Relaxed structures: Fm-3m Cu(111) on Cccm SrGa2Te4(110)

14 cells of Cu(111) on 1 of SrGa2Te4(110), with [2-31] along [1-10]; the film is strained by +1.3% and +0.9% in the plane and −0.7% along its normal. The learned potential PET-MAD placed the film on the substrate, for up to three pairs of terminations. DFT then relaxed up to 6 Å on each side of the interface, with the rest of the substrate held and the rest of the film rigid, and the same atoms of each slab alone.

The interface (84 Cu, 16 Ga, 8 Sr and 32 Te atoms), relaxed in r2SCAN+rVV10:
140
Lattice="6.7384 0 0 0 11.715 0 0 0 48" pbc="T T F"
Te 1.869 1.931 6.789
Te 3.309 6.073 7.716
Ga 0.718 0.594 8.462
Ga 1.041 5.938 8.657
Te 4.955 0.034 8.891
Sr 3.343 3.017 9.573
Te 6.688 3.875 9.764
Te 6.698 7.962 9.847
Sr 3.357 8.728 9.92
Te 1.812 0.013 10.776
Ga 5.89 5.867 11.325
Ga 5.971 11.713 11.351
Te 3.276 5.843 11.662
Te 5.017 2.04 12.724
Te 5.017 9.675 12.724
Te 6.737 5.857 13.801
Ga 4.105 0 14.129
Ga 4.097 5.857 14.143
Te 1.543 0 14.691
Sr 6.709 2.929 15.637
Te 3.339 3.817 15.637
Te 3.339 7.897 15.637
Sr 6.709 8.786 15.637
Te 5.136 0 16.584
Ga 2.574 0 17.145
Ga 2.582 5.857 17.131
Te 6.68 5.857 17.473
Te 1.662 2.04 18.551
Te 1.662 9.675 18.551
Te 3.383 5.857 19.628
Ga 0.751 0 19.956
Ga 0.743 5.857 19.97
Te 4.927 0 20.517
Sr 3.354 2.929 21.464
Te 6.723 3.817 21.464
Te 6.723 7.897 21.464
Sr 3.354 8.786 21.464
Te 1.781 0 22.411
Ga 5.958 0 22.972
Ga 5.966 5.857 22.958
Te 3.326 5.857 23.3
Te 5.046 2.04 24.378
Te 5.046 9.675 24.378
Te 0.139 5.7 25.377
Ga 4.218 5.718 25.762
Ga 4.14 0.029 25.859
Te 1.579 0.156 26.382
Sr 0.074 8.649 26.892
Sr 0.016 2.907 27.336
Te 3.572 7.749 27.265
Te 3.474 3.754 27.377
Te 5.098 0.076 28.501
Ga 2.456 0.896 28.998
Te 0.092 5.865 28.979
Ga 3.912 5.768 29.099
Te 1.722 9.774 29.341
Cu 6.309 0.526 31.033
Cu 1.549 2.184 30.992
Cu 3.942 1.383 31.067
Cu 5.88 3.003 31.132
Cu 3.468 3.852 31.08
Cu 1.049 4.651 31.086
Cu 5.352 5.501 31.14
Cu 4.385 10.526 31.081
Cu 2.97 6.299 31.227
Cu 0.588 7.224 31.152
Cu 4.91 7.988 31.18
Cu 6.734 9.697 31.203
Cu 1.974 11.453 31.218
Cu 2.6 8.739 31.352
Cu 4.881 0.208 33.097
Cu 0.113 1.861 33.098
Cu 4.422 2.723 33.123
Cu 1.997 3.561 33.098
Cu 2.505 1.065 33.163
Cu 6.348 4.387 33.16
Cu 3.953 5.191 33.201
Cu 1.513 6.066 33.187
Cu 5.863 6.882 33.192
Cu 1.016 8.567 33.22
Cu 5.323 9.406 33.156
Cu 2.955 10.282 33.216
Cu 0.529 11.103 33.185
Cu 3.461 7.679 33.265
Cu 1.038 0.769 35.198
Cu 5.373 1.589 35.158
Cu 2.963 2.447 35.173
Cu 0.557 3.255 35.177
Cu 4.894 4.081 35.205
Cu 2.475 4.935 35.192
Cu 0.07 5.765 35.215
Cu 4.405 6.595 35.235
Cu 1.979 7.446 35.236
Cu 6.301 8.29 35.214
Cu 3.906 9.13 35.22
Cu 1.497 9.972 35.212
Cu 5.826 10.801 35.19
Cu 3.447 11.655 35.213
Cu 6.315 0.47 37.238
Cu 3.909 1.306 37.238
Cu 1.502 2.143 37.238
Cu 5.834 2.98 37.238
Cu 3.427 3.817 37.238
Cu 1.021 4.653 37.238
Cu 5.353 5.49 37.238
Cu 2.946 6.327 37.238
Cu 0.539 7.164 37.238
Cu 4.871 8.001 37.238
Cu 2.465 8.837 37.238
Cu 0.058 9.674 37.238
Cu 4.39 10.511 37.238
Cu 1.983 11.348 37.238
Cu 4.873 0.195 39.257
Cu 2.466 1.032 39.257
Cu 0.059 1.868 39.257
Cu 4.391 2.705 39.257
Cu 1.985 3.542 39.257
Cu 6.317 4.379 39.257
Cu 3.91 5.216 39.257
Cu 1.504 6.052 39.257
Cu 5.835 6.889 39.257
Cu 3.429 7.726 39.257
Cu 1.022 8.563 39.257
Cu 5.354 9.399 39.257
Cu 2.947 10.236 39.257
Cu 0.541 11.073 39.257
Cu 1.019 0.75 41.267
Cu 5.351 1.587 41.267
Cu 2.944 2.424 41.267
Cu 0.538 3.26 41.267
Cu 4.87 4.097 41.267
Cu 2.463 4.934 41.267
Cu 0.057 5.771 41.267
Cu 4.388 6.608 41.267
Cu 1.982 7.444 41.267
Cu 6.314 8.281 41.267
Cu 3.907 9.118 41.267
Cu 1.5 9.955 41.267
Cu 5.832 10.792 41.267
Cu 3.426 11.628 41.267

The slab of Cccm SrGa2Te4(110) alone (16 Ga, 8 Sr and 32 Te atoms), relaxed in r2SCAN+rVV10:
56
Lattice="6.7384 0 0 0 11.715 0 0 0 38.4" pbc="T T F"
Te 1.869 1.931 7.433
Te 3.309 6.073 8.36
Ga 0.718 0.594 9.106
Ga 1.041 5.938 9.301
Te 4.955 0.034 9.535
Sr 3.343 3.017 10.217
Te 6.688 3.875 10.408
Te 6.698 7.962 10.491
Sr 3.357 8.728 10.564
Te 1.812 0.013 11.42
Ga 5.89 5.867 11.969
Ga 5.971 11.713 11.996
Te 3.276 5.843 12.307
Te 5.017 2.04 13.368
Te 5.017 9.675 13.368
Te 6.737 5.857 14.446
Ga 4.105 0 14.774
Ga 4.097 5.857 14.787
Te 1.543 0 15.335
Sr 6.709 2.929 16.281
Te 3.339 3.817 16.281
Te 3.339 7.897 16.281
Sr 6.709 8.786 16.281
Te 5.136 0 17.228
Ga 2.574 0 17.789
Ga 2.582 5.857 17.776
Te 6.68 5.857 18.117
Te 1.662 2.04 19.195
Te 1.662 9.675 19.195
Te 3.383 5.857 20.273
Ga 0.751 0 20.601
Ga 0.743 5.857 20.614
Te 4.927 0 21.162
Sr 3.354 2.929 22.108
Te 6.723 3.817 22.108
Te 6.723 7.897 22.108
Sr 3.354 8.786 22.108
Te 1.781 0 23.055
Ga 5.958 0 23.616
Ga 5.966 5.857 23.603
Te 3.326 5.857 23.944
Te 5.046 2.04 25.022
Te 5.046 9.675 25.022
Te 0.043 5.873 26.079
Ga 4.099 0.004 26.407
Ga 4.159 5.851 26.43
Te 1.526 11.707 26.976
Sr 6.717 2.991 27.833
Te 3.372 3.771 27.93
Te 3.368 7.845 27.977
Sr 6.703 8.688 28.182
Te 5.103 11.691 28.869
Ga 2.296 5.797 29.131
Ga 2.604 11.098 29.295
Te 0.007 5.645 30.019
Te 1.484 9.737 30.964

The strained slab of Fm-3m Cu(111) alone (84 Cu atoms), relaxed in r2SCAN+rVV10:
84
Lattice="6.7384 0 0 0 11.715 0 0 0 24" pbc="T T F"
Cu 6.321 0.482 6.964
Cu 3.914 1.319 6.964
Cu 1.508 2.155 6.964
Cu 5.84 2.992 6.964
Cu 3.433 3.829 6.964
Cu 1.026 4.666 6.964
Cu 5.358 5.503 6.964
Cu 2.952 6.339 6.964
Cu 0.545 7.176 6.964
Cu 4.877 8.013 6.964
Cu 2.47 8.85 6.964
Cu 0.064 9.687 6.964
Cu 4.396 10.523 6.964
Cu 1.989 11.36 6.964
Cu 4.874 0.202 8.973
Cu 2.468 1.039 8.973
Cu 0.061 1.875 8.973
Cu 4.393 2.712 8.973
Cu 1.986 3.549 8.973
Cu 6.318 4.386 8.973
Cu 3.912 5.223 8.973
Cu 1.505 6.059 8.973
Cu 5.837 6.896 8.973
Cu 3.43 7.733 8.973
Cu 1.024 8.57 8.973
Cu 5.356 9.407 8.973
Cu 2.949 10.243 8.973
Cu 0.542 11.08 8.973
Cu 1.02 0.758 10.989
Cu 5.352 1.595 10.989
Cu 2.945 2.432 10.989
Cu 0.539 3.268 10.989
Cu 4.871 4.105 10.989
Cu 2.464 4.942 10.989
Cu 0.057 5.779 10.989
Cu 4.389 6.615 10.989
Cu 1.983 7.452 10.989
Cu 6.314 8.289 10.989
Cu 3.908 9.126 10.989
Cu 1.501 9.963 10.989
Cu 5.833 10.799 10.989
Cu 3.427 11.636 10.989
Cu 6.308 0.475 13.007
Cu 3.902 1.312 13.007
Cu 1.495 2.149 13.007
Cu 5.827 2.985 13.007
Cu 3.42 3.822 13.007
Cu 1.014 4.659 13.007
Cu 5.346 5.496 13.007
Cu 2.939 6.333 13.007
Cu 0.532 7.169 13.007
Cu 4.864 8.006 13.007
Cu 2.458 8.843 13.007
Cu 0.051 9.68 13.007
Cu 4.383 10.517 13.007
Cu 1.976 11.353 13.007
Cu 4.866 0.2 15.025
Cu 2.459 1.037 15.025
Cu 0.053 1.874 15.025
Cu 4.384 2.711 15.025
Cu 1.978 3.548 15.025
Cu 6.31 4.384 15.025
Cu 3.903 5.221 15.025
Cu 1.497 6.058 15.025
Cu 5.828 6.895 15.025
Cu 3.422 7.732 15.025
Cu 1.015 8.568 15.025
Cu 5.347 9.405 15.025
Cu 2.941 10.242 15.025
Cu 0.534 11.079 15.025
Cu 1.012 0.756 17.036
Cu 5.344 1.593 17.036
Cu 2.938 2.429 17.036
Cu 0.531 3.266 17.036
Cu 4.863 4.103 17.036
Cu 2.456 4.94 17.036
Cu 0.05 5.776 17.036
Cu 4.381 6.613 17.036
Cu 1.975 7.45 17.036
Cu 6.307 8.287 17.036
Cu 3.9 9.123 17.036
Cu 1.494 9.96 17.036
Cu 5.825 10.797 17.036
Cu 3.419 11.634 17.036

The interface (84 Cu, 16 Ga, 8 Sr and 32 Te atoms), relaxed in r2SCAN+rVV10:
140
Lattice="6.7384 0 0 0 11.715 0 0 0 48" pbc="T T F"
Te 3.03 3.853 6.749
Te 5.163 11.539 7.628
Sr 6.186 2.881 7.708
Ga 2.303 5.272 8.632
Te 6.57 5.973 8.886
Ga 3.248 11.635 9.164
Te 1.776 9.649 9.944
Te 1.751 1.942 10.001
Te 3.333 5.798 10.963
Ga 0.767 11.607 11.348
Ga 0.673 5.866 11.373
Te 4.946 11.703 11.906
Sr 3.324 2.929 12.874
Te 6.694 3.817 12.874
Te 6.694 7.897 12.874
Sr 3.324 8.786 12.874
Te 1.751 0 13.821
Ga 5.928 0 14.382
Ga 5.936 5.857 14.368
Te 3.296 5.857 14.71
Te 5.017 2.04 15.787
Te 5.017 9.675 15.787
Te 6.737 5.857 16.865
Ga 4.105 0 17.193
Ga 4.097 5.857 17.207
Te 1.543 0 17.754
Sr 6.709 2.929 18.701
Te 3.339 3.817 18.701
Te 3.339 7.897 18.701
Sr 6.709 8.786 18.701
Te 5.136 0 19.648
Ga 2.574 0 20.209
Ga 2.582 5.857 20.195
Te 6.68 5.857 20.537
Te 1.662 2.04 21.614
Te 1.662 9.675 21.614
Te 3.383 5.857 22.692
Ga 0.751 0 23.02
Ga 0.743 5.857 23.034
Te 4.927 0 23.581
Sr 3.354 2.929 24.528
Te 6.723 3.817 24.528
Te 6.723 7.897 24.528
Sr 3.354 8.786 24.528
Te 1.711 0.028 25.503
Ga 5.848 0.271 25.995
Ga 6.005 5.831 26.129
Te 3.393 5.713 26.439
Te 5.062 2.326 27.397
Te 4.728 10.084 27.399
Sr 1.003 9.545 28.303
Te 0.166 5.801 28.73
Te 1.51 1.211 29.003
Ga 4.23 4.764 29.003
Ga 4.255 0.513 29.157
Te 3.474 7.731 29.315
Cu 5.387 1.882 31.126
Cu 1.046 2.722 31.119
Cu 3.467 3.574 31.095
Cu 5.843 4.394 31.092
Cu 1.485 5.234 31.099
Cu 6.282 6.974 31.125
Cu 0.562 0.172 31.16
Cu 2.999 1.048 31.201
Cu 3.863 6.045 31.216
Cu 2.489 10.255 31.24
Cu 4.92 11.135 31.229
Cu 1.888 7.807 31.277
Cu 4.472 8.716 31.34
Cu 0.068 9.471 31.318
Cu 6.333 3.033 33.141
Cu 2 3.876 33.137
Cu 0.048 5.547 33.143
Cu 5.865 0.547 33.23
Cu 1.525 1.371 33.201
Cu 3.924 2.209 33.185
Cu 4.407 4.704 33.194
Cu 2.44 6.362 33.227
Cu 4.858 7.196 33.233
Cu 0.502 8.032 33.255
Cu 2.931 8.889 33.289
Cu 5.348 9.769 33.299
Cu 1.038 10.598 33.253
Cu 3.434 11.4 33.254
Cu 4.388 0.82 35.248
Cu 0.062 1.671 35.239
Cu 2.464 2.498 35.231
Cu 4.879 3.317 35.225
Cu 0.539 4.16 35.207
Cu 2.945 4.977 35.239
Cu 5.354 5.816 35.246
Cu 1.002 6.647 35.255
Cu 3.41 7.487 35.264
Cu 5.81 8.335 35.271
Cu 1.468 9.181 35.265
Cu 3.888 10.023 35.289
Cu 6.309 10.865 35.275
Cu 1.976 11.708 35.269
Cu 0.524 0.261 37.287
Cu 2.93 1.098 37.287
Cu 5.337 1.935 37.287
Cu 1.005 2.771 37.287
Cu 3.411 3.608 37.287
Cu 5.818 4.445 37.287
Cu 1.486 5.282 37.287
Cu 3.893 6.119 37.287
Cu 6.299 6.955 37.287
Cu 1.967 7.792 37.287
Cu 4.374 8.629 37.287
Cu 0.042 9.466 37.287
Cu 2.449 10.303 37.287
Cu 4.855 11.139 37.287
Cu 5.819 0.536 39.305
Cu 1.488 1.373 39.305
Cu 3.894 2.209 39.305
Cu 6.301 3.046 39.305
Cu 1.969 3.883 39.305
Cu 4.375 4.72 39.305
Cu 0.044 5.556 39.305
Cu 2.45 6.393 39.305
Cu 4.857 7.23 39.305
Cu 0.525 8.067 39.305
Cu 2.932 8.904 39.305
Cu 5.338 9.74 39.305
Cu 1.006 10.577 39.305
Cu 3.413 11.414 39.305
Cu 4.372 0.817 41.316
Cu 0.041 1.654 41.316
Cu 2.447 2.491 41.316
Cu 4.854 3.328 41.316
Cu 0.522 4.164 41.316
Cu 2.929 5.001 41.316
Cu 5.335 5.838 41.316
Cu 1.003 6.675 41.316
Cu 3.41 7.511 41.316
Cu 5.816 8.348 41.316
Cu 1.485 9.185 41.316
Cu 3.891 10.022 41.316
Cu 6.298 10.859 41.316
Cu 1.966 11.695 41.316

The slab of Cccm SrGa2Te4(110) alone (16 Ga, 8 Sr and 32 Te atoms), relaxed in r2SCAN+rVV10:
56
Lattice="6.7384 0 0 0 11.715 0 0 0 38.4" pbc="T T F"
Te 3.03 3.853 7.229
Te 5.163 11.539 8.108
Sr 6.186 2.881 8.188
Ga 2.303 5.272 9.112
Te 6.57 5.973 9.365
Ga 3.248 11.635 9.644
Te 1.776 9.649 10.424
Te 1.751 1.942 10.481
Te 3.333 5.798 11.443
Ga 0.767 11.607 11.828
Ga 0.673 5.866 11.853
Te 4.946 11.703 12.386
Sr 3.324 2.929 13.354
Te 6.694 3.817 13.354
Te 6.694 7.897 13.354
Sr 3.324 8.786 13.354
Te 1.751 0 14.301
Ga 5.936 5.857 14.848
Ga 5.928 0 14.862
Te 3.296 5.857 15.19
Te 5.017 2.04 16.267
Te 5.017 9.675 16.267
Te 6.737 5.857 17.345
Ga 4.105 0 17.673
Ga 4.097 5.857 17.687
Te 1.543 0 18.234
Sr 6.709 2.929 19.181
Te 3.339 3.817 19.181
Te 3.339 7.897 19.181
Sr 6.709 8.786 19.181
Te 5.136 0 20.128
Ga 2.574 0 20.689
Ga 2.582 5.857 20.675
Te 6.68 5.857 21.017
Te 1.662 2.04 22.095
Te 1.662 9.675 22.095
Te 3.383 5.857 23.172
Ga 0.751 0 23.5
Ga 0.743 5.857 23.514
Te 4.927 0 24.061
Sr 3.354 2.929 25.008
Te 6.723 3.817 25.008
Te 6.723 7.897 25.008
Sr 3.354 8.786 25.008
Te 1.698 11.686 25.996
Ga 5.85 0.077 26.54
Ga 5.983 5.84 26.549
Te 3.332 5.949 26.945
Te 5.004 2.108 27.94
Te 4.892 9.77 27.978
Sr 1.403 8.856 28.84
Ga 3.581 0.208 28.919
Te 0.08 5.758 29.005
Ga 4.365 6.448 29.357
Te 1.493 0.101 30.156
Te 3.266 7.613 31.179
